Crystal record: Ni9Pb2Ge (P-3m1)

This crystal was built from Pt3Ge (Imma; itself a constructed crystal) by replacing Pt by Ni, then replacing 66.7% of the Ge by Pb in an ordered pattern.

The geometry is from r2SCAN (our DFT code, 500 eV cutoff) under symmetry constraints. Values from PBEsol (our DFT code) and the machine-learned potential PET-OMat-S follow a separate relaxation.

Computing times, on virtual CPUs of a shared Intel Xeon server
Method | k-points | One run
r2SCAN (our DFT code) | 8×8×6 | 3.5 min on 1 CPU
r2SCAN (VASP) | 8×8×6 | not given
PBEsol (our DFT code) | 8×8×6 | 2.5 min on 1 CPU
r2SCAN+rVV10 (our DFT code) | 8×8×6 | 2.3 min on 1 CPU
HSE06 (our DFT code) | 8×8×6 | 4 min on 16 CPUs
HSE12 (our DFT code) | 8×8×6 | 2.4 min on 16 CPUs
PET-OMat-S | n/a | under 1 s on 1 CPU
One run is the wall time to compute the 12-atom cell from scratch, at fixed geometry with those k-points, plus any analysis of its bands, orbitals and charges, which differs between methods.

The properties listed below are for a state with no moment on Ni.

Property | r2SCAN | PBEsol | PET-OMat-S
Formation energy (eV/atom) | 0.063 | −0.013 | 0.030
Volume per atom (Å³) | 12.59 | 12.46 | 12.98
Bulk modulus (GPa) | n/a | 181 | 154
Shear modulus (GPa) | n/a | 73 | 60
Debye temperature from elasticity (K) | n/a | 365 | 334

It has no band gap in r2SCAN. It has none in HSE06 or HSE12 either.

At 0 K, PBEsol finds no imaginary vibration at the zone centre. In r2SCAN it is unstable against its elements.

data_Ni9Pb2Ge
_symmetry_space_group_name_H-M 'P-3m1'
_symmetry_Int_Tables_number 164
_cell_length_a 5.229
_cell_length_b 5.229
_cell_length_c 6.382
_cell_angle_alpha 90
_cell_angle_beta 90
_cell_angle_gamma 120
loop_
_atom_site_label
_atom_site_fract_x
_atom_site_fract_y
_atom_site_fract_z
Pb1 0.6667 0.3333 0.345
Ge1 0 0 0
Ni1 0 0.5 0
Ni2 0.1614 0.3228 0.3155